Relaxed structures from a DFT study of CH3CH(CH3)NCCH3 adsorbed on Al-terminated θ-CuAl2(001)

They can include metastable forms and reference structures, such as a clean host or a free molecule. Learned potentials proposed many of the starting structures, and made any amorphous part.

A slab (Al64C5Cu24H10N), relaxed in rev-vdW-DF2 with the first 48 atoms held:
104
Lattice="12.0884 0 0 0 12.0884 0 0 0 25" pbc="T T F"
Al 3.979 0.957 6
Al 10.023 0.957 6
Al 0.957 2.065 6
Al 7.001 2.065 6
Al 5.088 3.979 6
Al 11.132 3.979 6
Al 2.065 5.088 6
Al 8.11 5.088 6
Al 3.979 7.001 6
Al 10.023 7.001 6
Al 0.957 8.11 6
Al 7.001 8.11 6
Al 5.088 10.023 6
Al 11.132 10.023 6
Al 2.065 11.132 6
Al 8.11 11.132 6
Cu 0 0 7.218
Cu 6.044 0 7.218
Cu 3.022 3.022 7.218
Cu 9.066 3.022 7.218
Cu 0 6.044 7.218
Cu 6.044 6.044 7.218
Cu 3.022 9.066 7.218
Cu 9.066 9.066 7.218
Al 2.065 0.957 8.435
Al 8.11 0.957 8.435
Al 5.088 2.065 8.435
Al 11.132 2.065 8.435
Al 0.957 3.979 8.435
Al 7.001 3.979 8.435
Al 3.979 5.088 8.435
Al 10.023 5.088 8.435
Al 2.065 7.001 8.435
Al 8.11 7.001 8.435
Al 5.088 8.11 8.435
Al 11.132 8.11 8.435
Al 0.957 10.023 8.435
Al 7.001 10.023 8.435
Al 3.979 11.132 8.435
Al 10.023 11.132 8.435
Cu 0 0 9.653
Cu 6.044 0 9.653
Cu 3.022 3.022 9.653
Cu 9.066 3.022 9.653
Cu 0 6.044 9.653
Cu 6.044 6.044 9.653
Cu 3.022 9.066 9.653
Cu 9.066 9.066 9.653
Al 3.981 0.956 10.844
Al 10.002 0.956 10.819
Al 0.949 2.082 10.82
Al 6.993 2.079 10.795
Al 5.108 3.967 10.798
Al 11.142 3.975 10.79
Al 2.076 5.094 10.815
Al 3.974 6.977 10.819
Al 9.98 6.967 10.846
Al 0.96 8.126 10.816
Al 7.004 8.114 10.793
Al 5.107 10.015 10.816
Al 11.148 10.029 10.818
Al 2.08 11.145 10.805
Al 8.118 11.151 10.811
Al 8.087 5.074 10.924
Cu 6.033 0.006 12.13
Cu 12.068 0.025 12.123
Cu 3.027 3.006 12.129
Cu 9.049 3.031 12.104
Cu 6.049 6.019 12.11
Cu 12.074 6.072 12.135
Cu 3.053 9.043 12.123
Cu 9.094 9.068 12.132
Al 5.235 2.214 13.045
Al 11.275 8.259 13.036
Al 2.085 0.912 13.102
Al 8.079 0.997 13.146
Al 11.152 2.133 13.099
Al 0.943 3.978 13.117
Al 3.989 5.069 13.121
Al 10.047 5.066 13.111
Al 2.127 6.935 13.1
Al 5.157 8.128 13.094
Al 7.002 10.022 13.117
Al 3.942 11.147 13.104
Al 9.945 11.216 13.092
Al 7.983 7.136 13.224
Al 1.031 10.092 13.154
Al 7.093 4.026 13.423
C 8.837 5.826 14.618
N 7.865 4.845 14.945
H 10.359 7.177 15.362
C 9.613 6.47 15.762
H 5.384 5.676 15.933
H 5.9 3.18 16.015
C 7.337 4.793 16.317
H 6.656 6.877 16.258
H 10.169 5.721 16.355
H 7.531 2.628 16.477
C 6.279 5.883 16.543
H 8.976 7.04 16.46
C 6.776 3.411 16.642
H 8.173 4.979 17.013
H 5.975 5.92 17.601
H 6.456 3.371 17.694

A slab (Al64C5Cu24H10N), relaxed in rev-vdW-DF2 with the first 48 atoms held:
104
Lattice="12.0884 0 0 0 12.0884 0 0 0 25" pbc="T T F"
Al 3.979 0.957 6
Al 10.023 0.957 6
Al 0.957 2.065 6
Al 7.001 2.065 6
Al 5.088 3.979 6
Al 11.132 3.979 6
Al 2.065 5.088 6
Al 8.11 5.088 6
Al 3.979 7.001 6
Al 10.023 7.001 6
Al 0.957 8.11 6
Al 7.001 8.11 6
Al 5.088 10.023 6
Al 11.132 10.023 6
Al 2.065 11.132 6
Al 8.11 11.132 6
Cu 0 0 7.218
Cu 6.044 0 7.218
Cu 3.022 3.022 7.218
Cu 9.066 3.022 7.218
Cu 0 6.044 7.218
Cu 6.044 6.044 7.218
Cu 3.022 9.066 7.218
Cu 9.066 9.066 7.218
Al 2.065 0.957 8.435
Al 8.11 0.957 8.435
Al 5.088 2.065 8.435
Al 11.132 2.065 8.435
Al 0.957 3.979 8.435
Al 7.001 3.979 8.435
Al 3.979 5.088 8.435
Al 10.023 5.088 8.435
Al 2.065 7.001 8.435
Al 8.11 7.001 8.435
Al 5.088 8.11 8.435
Al 11.132 8.11 8.435
Al 0.957 10.023 8.435
Al 7.001 10.023 8.435
Al 3.979 11.132 8.435
Al 10.023 11.132 8.435
Cu 0 0 9.653
Cu 6.044 0 9.653
Cu 3.022 3.022 9.653
Cu 9.066 3.022 9.653
Cu 0 6.044 9.653
Cu 6.044 6.044 9.653
Cu 3.022 9.066 9.653
Cu 9.066 9.066 9.653
Al 3.968 0.948 10.82
Al 10.008 0.941 10.819
Al 0.945 2.078 10.815
Al 6.994 2.066 10.817
Al 5.114 3.958 10.805
Al 11.145 3.967 10.814
Al 2.076 5.1 10.816
Al 8.124 5.093 10.817
Al 3.967 6.99 10.766
Al 10.015 6.99 10.821
Al 0.939 8.133 10.809
Al 6.973 8.111 10.844
Al 5.09 9.994 10.843
Al 11.133 10.014 10.818
Al 2.071 11.146 10.816
Al 8.123 11.144 10.808
Cu 12.076 0.003 12.115
Cu 3.022 3.02 12.121
Cu 9.07 3.009 12.114
Cu 0 6.044 12.122
Cu 6.053 6.051 12.132
Cu 3.031 9.075 12.13
Cu 9.057 9.052 12.131
Cu 6.033 12.079 12.129
Al 6.92 9.941 12.979
Al 8.134 0.924 13.104
Al 2.032 0.976 13.138
Al 5.126 2.104 13.106
Al 11.158 2.09 13.105
Al 0.925 3.946 13.104
Al 6.994 3.946 13.11
Al 3.942 5.08 13.059
Al 10.044 5.053 13.138
Al 8.206 6.899 13.069
Al 2.056 6.97 13.074
Al 11.173 8.148 13.107
Al 0.927 10.015 13.109
Al 3.881 11.227 13.069
Al 9.99 11.153 13.106
Al 4.736 7.756 13.32
C 6.323 9.384 14.831
N 5.415 8.448 15.018
H 7.663 10.873 15.627
H 4.404 5.998 15.847
H 2.832 8.06 15.866
C 6.971 10.101 15.99
H 6.108 6.191 16.336
C 4.952 8.043 16.368
C 5.08 6.529 16.535
H 3.447 9.623 16.456
C 3.519 8.533 16.585
H 7.551 9.401 16.617
H 6.224 10.591 16.638
H 5.603 8.524 17.112
H 4.809 6.244 17.562
H 3.183 8.276 17.6

A slab (Al64C5Cu24H10N), relaxed in rev-vdW-DF2 with the first 48 atoms held:
104
Lattice="12.0884 0 0 0 12.0884 0 0 0 25" pbc="T T F"
Al 3.979 0.957 6
Al 10.023 0.957 6
Al 0.957 2.065 6
Al 7.001 2.065 6
Al 5.088 3.979 6
Al 11.132 3.979 6
Al 2.065 5.088 6
Al 8.11 5.088 6
Al 3.979 7.001 6
Al 10.023 7.001 6
Al 0.957 8.11 6
Al 7.001 8.11 6
Al 5.088 10.023 6
Al 11.132 10.023 6
Al 2.065 11.132 6
Al 8.11 11.132 6
Cu 0 0 7.218
Cu 6.044 0 7.218
Cu 3.022 3.022 7.218
Cu 9.066 3.022 7.218
Cu 0 6.044 7.218
Cu 6.044 6.044 7.218
Cu 3.022 9.066 7.218
Cu 9.066 9.066 7.218
Al 2.065 0.957 8.435
Al 8.11 0.957 8.435
Al 5.088 2.065 8.435
Al 11.132 2.065 8.435
Al 0.957 3.979 8.435
Al 7.001 3.979 8.435
Al 3.979 5.088 8.435
Al 10.023 5.088 8.435
Al 2.065 7.001 8.435
Al 8.11 7.001 8.435
Al 5.088 8.11 8.435
Al 11.132 8.11 8.435
Al 0.957 10.023 8.435
Al 7.001 10.023 8.435
Al 3.979 11.132 8.435
Al 10.023 11.132 8.435
Cu 0 0 9.653
Cu 6.044 0 9.653
Cu 3.022 3.022 9.653
Cu 9.066 3.022 9.653
Cu 0 6.044 9.653
Cu 6.044 6.044 9.653
Cu 3.022 9.066 9.653
Cu 9.066 9.066 9.653
Al 3.981 0.956 10.844
Al 10.002 0.956 10.819
Al 0.949 2.082 10.82
Al 6.993 2.079 10.796
Al 5.108 3.967 10.798
Al 11.142 3.975 10.791
Al 2.076 5.094 10.815
Al 3.974 6.977 10.819
Al 9.98 6.967 10.846
Al 0.96 8.126 10.816
Al 7.004 8.114 10.793
Al 5.107 10.015 10.816
Al 11.148 10.029 10.818
Al 2.08 11.145 10.804
Al 8.118 11.151 10.811
Al 8.087 5.074 10.924
Cu 6.033 0.007 12.13
Cu 12.068 0.025 12.123
Cu 3.027 3.006 12.129
Cu 9.05 3.031 12.105
Cu 6.049 6.019 12.11
Cu 12.074 6.072 12.134
Cu 3.053 9.043 12.123
Cu 9.094 9.067 12.132
Al 5.235 2.214 13.045
Al 11.275 8.259 13.035
Al 2.085 0.913 13.102
Al 8.081 0.996 13.145
Al 11.152 2.134 13.099
Al 0.944 3.979 13.117
Al 3.99 5.068 13.122
Al 10.047 5.067 13.111
Al 2.128 6.935 13.1
Al 5.157 8.127 13.095
Al 7.001 10.021 13.116
Al 3.942 11.147 13.104
Al 9.946 11.214 13.093
Al 7.981 7.136 13.224
Al 1.031 10.092 13.154
Al 7.093 4.026 13.422
C 8.836 5.828 14.618
N 7.868 4.843 14.944
H 10.349 7.188 15.362
C 9.608 6.475 15.762
H 5.38 5.632 15.949
H 5.936 3.142 16.017
C 7.349 4.777 16.32
H 6.636 6.851 16.273
H 10.17 5.73 16.355
H 7.579 2.615 16.469
H 8.968 7.04 16.462
C 6.811 3.384 16.641
C 6.275 5.849 16.556
H 8.185 4.973 17.012
H 5.977 5.877 17.615
H 6.497 3.336 17.694

A slab (Al64C5Cu24H10N), relaxed in rev-vdW-DF2 with the first 48 atoms held:
104
Lattice="12.0884 0 0 0 12.0884 0 0 0 25" pbc="T T F"
Al 3.979 0.957 6
Al 10.023 0.957 6
Al 0.957 2.065 6
Al 7.001 2.065 6
Al 5.088 3.979 6
Al 11.132 3.979 6
Al 2.065 5.088 6
Al 8.11 5.088 6
Al 3.979 7.001 6
Al 10.023 7.001 6
Al 0.957 8.11 6
Al 7.001 8.11 6
Al 5.088 10.023 6
Al 11.132 10.023 6
Al 2.065 11.132 6
Al 8.11 11.132 6
Cu 0 0 7.218
Cu 6.044 0 7.218
Cu 3.022 3.022 7.218
Cu 9.066 3.022 7.218
Cu 0 6.044 7.218
Cu 6.044 6.044 7.218
Cu 3.022 9.066 7.218
Cu 9.066 9.066 7.218
Al 2.065 0.957 8.435
Al 8.11 0.957 8.435
Al 5.088 2.065 8.435
Al 11.132 2.065 8.435
Al 0.957 3.979 8.435
Al 7.001 3.979 8.435
Al 3.979 5.088 8.435
Al 10.023 5.088 8.435
Al 2.065 7.001 8.435
Al 8.11 7.001 8.435
Al 5.088 8.11 8.435
Al 11.132 8.11 8.435
Al 0.957 10.023 8.435
Al 7.001 10.023 8.435
Al 3.979 11.132 8.435
Al 10.023 11.132 8.435
Cu 0 0 9.653
Cu 6.044 0 9.653
Cu 3.022 3.022 9.653
Cu 9.066 3.022 9.653
Cu 0 6.044 9.653
Cu 6.044 6.044 9.653
Cu 3.022 9.066 9.653
Cu 9.066 9.066 9.653
Al 3.937 0.928 10.842
Al 10.013 0.932 10.817
Al 0.965 2.066 10.799
Al 7.002 2.079 10.818
Al 5.103 3.983 10.82
Al 11.153 3.97 10.816
Al 2.075 5.107 10.81
Al 8.127 5.103 10.806
Al 3.96 6.999 10.818
Al 10.028 7.003 10.846
Al 0.949 8.121 10.804
Al 6.995 8.125 10.821
Al 5.101 10.019 10.795
Al 11.152 10.009 10.809
Al 8.116 11.136 10.817
Al 2.044 11.125 10.908
Cu 6.022 0.024 12.139
Cu 3.048 3.022 12.135
Cu 9.096 2.999 12.123
Cu 6.027 6.066 12.122
Cu 12.08 6.051 12.131
Cu 3.016 9.073 12.095
Cu 9.072 9.051 12.129
Cu -0.001 12.068 12.104
Al 5.224 2.209 13.044
Al 8.164 0.893 13.101
Al 11.199 2.087 13.091
Al 0.958 3.983 13.118
Al 9.988 5.104 13.104
Al 3.902 5.172 13.091
Al 8.13 6.957 13.103
Al 5.111 8.176 13.1
Al 11.261 8.239 13.077
Al 6.988 10.021 13.121
Al 3.96 11.144 13.088
Al 10.026 11.117 13.123
Al 7.071 4.041 13.151
Al 2.039 7.045 13.151
Al 1.9 1.124 13.269
Al 1.045 10.051 13.363
C 2.75 11.865 14.627
N 1.764 10.886 14.886
H 4.272 1.12 15.38
H 11.722 0.239 15.78
C 3.568 0.365 15.772
H 0.296 9.951 15.963
C 1.059 10.727 16.174
H 4.174 11.684 16.283
H 2.958 0.869 16.538
C 0.289 11.985 16.596
H 0.955 0.726 16.871
H 2.521 9.308 16.94
C 1.933 10.164 17.302
H 11.745 11.759 17.468
H 2.624 10.912 17.713
H 1.29 9.816 18.125

A slab (Al64C5Cu24H10N), relaxed in rev-vdW-DF2 with the first 48 atoms held:
104
Lattice="12.0884 0 0 0 12.0884 0 0 0 25" pbc="T T F"
Al 3.979 0.957 6
Al 10.023 0.957 6
Al 0.957 2.065 6
Al 7.001 2.065 6
Al 5.088 3.979 6
Al 11.132 3.979 6
Al 2.065 5.088 6
Al 8.11 5.088 6
Al 3.979 7.001 6
Al 10.023 7.001 6
Al 0.957 8.11 6
Al 7.001 8.11 6
Al 5.088 10.023 6
Al 11.132 10.023 6
Al 2.065 11.132 6
Al 8.11 11.132 6
Cu 0 0 7.218
Cu 6.044 0 7.218
Cu 3.022 3.022 7.218
Cu 9.066 3.022 7.218
Cu 0 6.044 7.218
Cu 6.044 6.044 7.218
Cu 3.022 9.066 7.218
Cu 9.066 9.066 7.218
Al 2.065 0.957 8.435
Al 8.11 0.957 8.435
Al 5.088 2.065 8.435
Al 11.132 2.065 8.435
Al 0.957 3.979 8.435
Al 7.001 3.979 8.435
Al 3.979 5.088 8.435
Al 10.023 5.088 8.435
Al 2.065 7.001 8.435
Al 8.11 7.001 8.435
Al 5.088 8.11 8.435
Al 11.132 8.11 8.435
Al 0.957 10.023 8.435
Al 7.001 10.023 8.435
Al 3.979 11.132 8.435
Al 10.023 11.132 8.435
Cu 0 0 9.653
Cu 6.044 0 9.653
Cu 3.022 3.022 9.653
Cu 9.066 3.022 9.653
Cu 0 6.044 9.653
Cu 6.044 6.044 9.653
Cu 3.022 9.066 9.653
Cu 9.066 9.066 9.653
Al 10.03 0.934 10.828
Al 3.973 0.953 10.819
Al 0.955 2.081 10.822
Al 6.993 2.076 10.825
Al 5.084 3.979 10.848
Al 11.15 3.981 10.818
Al 2.068 5.116 10.793
Al 8.12 5.095 10.814
Al 3.957 6.992 10.779
Al 10.02 6.992 10.812
Al 6.975 8.106 10.811
Al 5.102 10.011 10.795
Al 11.156 10.005 10.779
Al 2.078 11.139 10.819
Al 8.129 11.14 10.821
Al 0.975 8.128 10.913
Cu 6.072 0.004 12.126
Cu 9.077 3.01 12.127
Cu 3.024 3.059 12.141
Cu 6.023 6.03 12.124
Cu 3.027 9.082 12.076
Cu 9.005 9.06 12.103
Cu 0.033 12.082 12.142
Cu 0.046 6.114 12.182
Al 3.788 5.285 13.04
Al 11.119 8.249 13.027
Al 8.233 0.848 13.077
Al 2.141 0.933 13.09
Al 5.116 2.088 13.12
Al 11.178 2.106 13.103
Al 6.976 3.939 13.106
Al 0.924 3.984 13.093
Al 10.02 5.113 13.109
Al 8.131 6.941 13.092
Al 5.039 8.088 13.122
Al 6.905 9.95 13.083
Al 3.996 11.144 13.1
Al 1.057 10.117 13.235
Al 10.093 11.05 13.156
Al 2.044 7.231 13.452
C 1.28 9.377 15.106
N 1.706 8.134 15.201
H 1.643 5.412 15.758
H 0.53 11.177 16.013
H 3.864 6.684 16.079
H 0.104 6.197 16.205
C 0.921 10.197 16.319
C 1.164 6.092 16.482
C 1.87 7.447 16.505
C 3.36 7.315 16.829
H 3.853 8.298 16.835
H 1.811 10.372 16.948
H 0.162 9.709 16.953
H 1.399 8.065 17.285
H 1.221 5.621 17.474
H 3.493 6.849 17.817
